Relaxed structures from a DFT study of an interstitial N2 molecule in amorphous In-Zn oxide (In:Zn = 5:1)

They can include metastable forms and reference structures, such as a clean host or a free molecule. Learned potentials proposed many of the starting structures, and made any amorphous part.

A periodic cell (In60N2O102Zn12), relaxed in r2SCAN:
176
Lattice="13.2382 0 0 0 13.2382 0 0 0 13.2382" pbc="T T T"
O 7.41 2.028 0.158
In 10.99 1.574 0.291
Zn 7.294 8.202 0.346
In 13.03 12.216 0.322
O 2.034 8.264 0.441
Zn 7.85 0.002 0.53
O 12.378 8.472 0.493
In 5.402 1.968 0.641
O 5.999 6.741 0.557
In 2.28 10.249 0.651
In 5.469 11.054 0.768
O 10.565 6.155 0.945
In 4.013 7.549 0.957
O 5.902 13.111 1.007
O 10.276 3.349 1.085
O 11.244 11.373 1.091
O 1.401 3.412 1.187
In 3.362 4.271 1.425
In 0.663 7.094 1.472
O 9.363 0.643 1.591
O 4.189 9.661 1.648
O 12.196 0.614 1.691
O 2.627 6.107 1.728
N 3.338 13.107 1.675
O 7.96 4.696 1.814
O 0.782 10.998 1.87
In 0.726 1.682 2.013
O 3.86 2.353 1.981
O 10.033 9.283 2.099
In 8.45 2.623 2.226
Zn 9.689 7.355 2.165
In 12.153 9.709 2.214
O 7.147 11.244 2.204
O 7.79 7.868 2.27
In 11.203 4.623 2.507
O 13.06 5.522 2.49
In 6.564 6.081 2.587
N 3.169 12.488 2.564
In 10.685 12.621 2.794
O 6.582 1.913 2.887
O 4.864 7.42 3.019
O 4.778 4.749 3.242
In 8.248 9.786 3.224
In 6.25 13.002 3.229
O 12.7 3.049 3.441
O 13.011 8.158 3.405
O 1.221 0.42 3.509
O 10.252 6.191 3.693
O 12.134 11.296 3.702
In 4.703 2.729 3.838
O 9.868 3.431 3.76
In 4.562 9.382 3.784
In 1.033 11.528 3.949
In 0.818 4.612 4.081
O 2.483 9.832 4.061
O 4.982 11.389 4.241
O 9.544 11.076 4.327
O 10.22 0.558 4.415
O 4.656 0.748 4.492
In 4.027 6.228 4.582
Zn 11.746 7.036 4.641
O 6.759 9.392 4.645
O 2.321 3.225 4.739
O 1.953 6.417 4.72
In 11.308 2.238 4.822
O 6.978 5.915 4.792
In 8.967 4.982 4.916
In 1.229 8.468 4.917
O 7.246 13.027 5.114
In 1.466 1.253 5.388
In 11.312 10.331 5.425
Zn 3.757 12.438 5.383
O 12.828 5.608 5.566
O 4.519 8.051 5.623
Zn 6.645 7.713 5.656
O 10.837 8.369 5.716
O 0.185 10.162 5.674
O 1.909 12.336 5.721
O 7.952 3.321 5.84
In 9.242 12.599 5.787
O 12.736 1.146 5.881
O 5.103 3.09 5.927
In 6.335 11.093 5.885
In 5.918 1.117 6.212
Zn 6.448 4.485 6.221
O 9.902 5.448 6.702
O 3.707 5.515 6.69
In 3.194 3.456 6.846
O 10.959 2.858 6.883
In 1.575 6.072 6.919
O 5.031 12.521 6.918
O 2.786 1.455 7.026
O 11.162 11.739 7.024
O 7.842 7.897 7.1
O 1.598 8.129 7.057
O 8.064 11.315 7.105
In 11.859 4.736 7.235
O 1.11 4.096 7.332
In 0.842 11.239 7.318
In 9.884 7.428 7.394
In 3.662 8.807 7.43
O 9.524 0.67 7.462
O 5.507 9.891 7.519
In 8.867 2.704 7.55
In 11.744 0.705 7.654
O 6.921 1.409 7.982
O 6.563 5.085 8.007
O 11.895 6.781 8.113
O 0.373 13.04 8.245
In 7.572 9.564 8.273
O 2.656 10.634 8.257
In 8 12.899 8.636
In 4.724 5.644 8.733
O 9.767 9.182 8.676
In 2.25 0.621 8.84
O 13.016 10.079 8.82
In 4.675 11.487 8.809
O 4.12 7.585 8.996
In 0.089 7.987 9.011
In 11.078 10.756 8.999
O 3.486 3.947 9.073
O 12.255 4.257 9.327
O 1.371 6.257 9.303
O 8.951 3.442 9.509
In 1.22 4.123 9.46
O 9.376 6.569 9.511
O 6.681 11.469 9.484
O 4.184 0.172 9.595
Zn 5.714 1.318 9.572
O 11.482 1.175 9.717
In 7.762 5.304 9.709
O 9.489 11.828 9.703
Zn 11.247 5.923 9.944
O 1.444 2.112 10.097
O 7.338 8.892 10.257
O 5.876 3.018 10.422
O 4.169 10.147 10.426
In 10.922 3.134 10.538
O 5.952 6.194 10.495
In 2.073 10.495 10.491
O 7.716 0.599 10.554
In 9.671 8.339 10.648
O 1.691 12.624 10.563
In 5.202 8.294 10.708
O 1.157 8.62 10.736
O 11.748 7.592 10.878
In 13.232 0.869 11.021
In 9.831 13.209 11.137
In 3.925 3.349 11.154
O 10.963 10.094 11.315
In 7.377 10.773 11.265
In 7.713 2.547 11.355
In 1.996 6.804 11.429
O 2.134 4.528 11.457
O 10.765 4.959 11.676
O 7.751 4.673 11.837
O 9.735 1.951 11.87
Zn 12.744 9.257 11.896
O 3.918 7.263 12.037
O 12.459 2.614 12.133
O 4.135 1.575 12.22
O 11.691 13.138 12.158
In 2.923 13.234 12.157
Zn 5.934 5.465 12.329
O 0.799 10.75 12.334
O 8.962 8.472 12.621
O 8.65 11.829 12.564
In 0.496 4.081 12.73
O 0.348 6.126 12.73
Zn 11.667 6.729 12.675
O 6.283 9.687 12.682
O 3.646 11.478 12.905
O 4.737 4.086 13.05
O 1.134 0.574 13.151
In 9.248 4.863 13.223
In 9.989 10.18 13.232

A periodic cell (In60N2O102Zn12), relaxed in HSE06:
176
Lattice="13.2382 0 0 0 13.2382 0 0 0 13.2382" pbc="T T T"
O 7.396 2.02 0.138
In 11.021 1.6 0.253
In 13.063 12.237 0.269
Zn 7.23 8.244 0.373
In 5.375 1.933 0.483
O 12.419 8.42 0.534
O 5.971 6.733 0.558
O 2.043 8.288 0.588
Zn 7.845 13.237 0.571
In 2.29 10.267 0.658
In 5.434 11.102 0.821
O 10.517 6.161 0.936
In 3.997 7.546 0.962
O 10.3 3.356 1.097
O 11.298 11.396 1.084
O 5.889 13.142 1.058
O 1.471 3.292 1.221
O 9.415 0.65 1.55
In 3.414 4.224 1.476
In 0.684 7.054 1.495
N 3.196 0.03 1.627
O 12.243 0.65 1.649
O 2.655 6.046 1.69
O 4.193 9.681 1.677
O 7.942 4.687 1.788
O 0.795 11.042 1.854
O 4.077 2.38 2.005
O 10.032 9.321 2.045
In 8.5 2.63 2.211
Zn 9.696 7.392 2.165
In 12.178 9.71 2.189
O 7.176 11.288 2.201
In 0.581 1.817 2.279
O 7.793 7.889 2.253
In 11.171 4.668 2.521
O 13.073 5.476 2.488
N 3.164 12.64 2.515
In 6.575 6.098 2.581
In 10.746 12.659 2.773
O 6.788 1.851 3.032
O 4.861 7.421 3.016
In 8.258 9.822 3.208
O 4.826 4.753 3.28
In 6.282 12.99 3.266
O 12.986 8.158 3.425
O 12.601 3.102 3.525
O 1.154 0.422 3.583
O 10.249 6.228 3.694
O 12.144 11.288 3.681
In 5.006 2.726 3.805
O 9.84 3.482 3.766
In 4.545 9.384 3.783
In 1.039 11.518 3.939
O 2.468 9.822 4.064
In 0.763 4.646 4.164
O 9.557 11.073 4.327
O 4.991 11.373 4.251
O 10.224 0.55 4.399
O 4.717 0.758 4.485
In 4.031 6.238 4.569
O 6.779 9.408 4.627
O 1.962 6.425 4.718
Zn 11.703 7.077 4.696
O 2.164 3.204 4.774
O 7.001 5.934 4.78
In 11.198 2.272 4.893
In 8.968 5.021 4.944
In 1.216 8.462 4.91
O 7.242 12.982 5.161
In 11.326 10.356 5.407
Zn 3.77 12.451 5.361
In 1.394 1.219 5.473
O 12.828 5.673 5.624
Zn 6.686 7.732 5.635
O 4.517 8.061 5.609
O 0.191 10.161 5.664
O 1.923 12.317 5.701
O 10.84 8.425 5.774
In 9.237 12.586 5.779
O 12.664 1.221 5.925
O 5.13 3.064 5.92
O 7.986 3.379 5.888
In 6.337 11.072 5.901
Zn 6.453 4.485 6.249
In 5.892 1.065 6.254
O 3.727 5.481 6.645
O 9.929 5.575 6.665
In 3.183 3.431 6.763
O 10.889 2.959 6.884
In 1.625 6.055 6.921
O 5.017 12.483 6.934
O 2.804 1.437 7.011
O 1.586 8.1 7.049
O 11.152 11.725 7.011
O 7.852 7.95 7.101
O 8.059 11.301 7.132
O 1.137 4.099 7.316
In 11.815 4.801 7.255
In 0.887 11.208 7.296
O 9.542 0.676 7.426
In 9.87 7.5 7.433
In 3.674 8.799 7.406
O 5.51 9.885 7.534
In 8.844 2.678 7.583
In 11.738 0.654 7.675
O 6.94 1.353 7.98
O 6.572 5.132 8.015
O 0.406 13.024 8.135
O 11.858 6.839 8.175
O 2.679 10.569 8.21
In 7.532 9.559 8.32
In 8.043 12.857 8.648
In 4.713 5.598 8.711
In 2.268 0.582 8.805
O 9.723 9.222 8.765
O 13.034 10.062 8.796
In 4.713 11.445 8.847
O 4.077 7.528 8.938
In 0.149 7.982 8.936
O 3.49 3.922 9.034
In 11.109 10.747 8.981
O 12.25 4.292 9.311
O 1.364 6.219 9.28
In 1.208 4.074 9.418
O 8.939 3.475 9.509
O 4.204 0.122 9.595
Zn 5.77 1.242 9.616
O 9.351 6.607 9.557
O 6.746 11.425 9.565
O 9.655 11.965 9.645
O 11.571 1.251 9.682
In 7.741 5.345 9.729
O 1.459 2.071 10.036
Zn 11.238 5.939 9.969
O 7.142 8.799 10.232
O 5.875 2.965 10.437
O 4.123 10.11 10.417
In 2.039 10.429 10.444
O 1.713 12.516 10.425
O 7.732 0.63 10.521
In 10.935 3.146 10.518
O 5.868 6.118 10.499
In 5.101 8.225 10.663
In 9.755 8.345 10.695
O 1.139 8.559 10.713
In 13.232 0.891 11.014
O 11.73 7.562 10.976
In 3.918 3.325 11.096
In 9.767 13.204 11.203
In 7.734 2.571 11.333
O 11.002 10.095 11.342
In 7.351 10.579 11.348
O 2.116 4.473 11.404
In 1.963 6.724 11.378
O 10.731 4.942 11.674
O 9.742 1.975 11.848
O 7.742 4.684 11.839
Zn 12.761 9.213 11.931
O 3.83 7.275 12.034
In 2.919 13.164 12.007
O 4.075 1.542 12.146
O 12.468 2.654 12.127
O 11.645 13.163 12.155
Zn 5.912 5.43 12.348
O 0.825 10.709 12.325
O 8.78 8.765 12.493
O 8.604 11.833 12.538
Zn 11.713 6.635 12.71
In 0.595 4.004 12.773
O 0.393 6.052 12.761
O 6.176 9.697 12.77
O 1.1 0.518 12.862
O 4.687 4.049 13.007
O 3.644 11.52 12.952
In 9.241 4.834 13.219
In 10.002 10.276 13.22
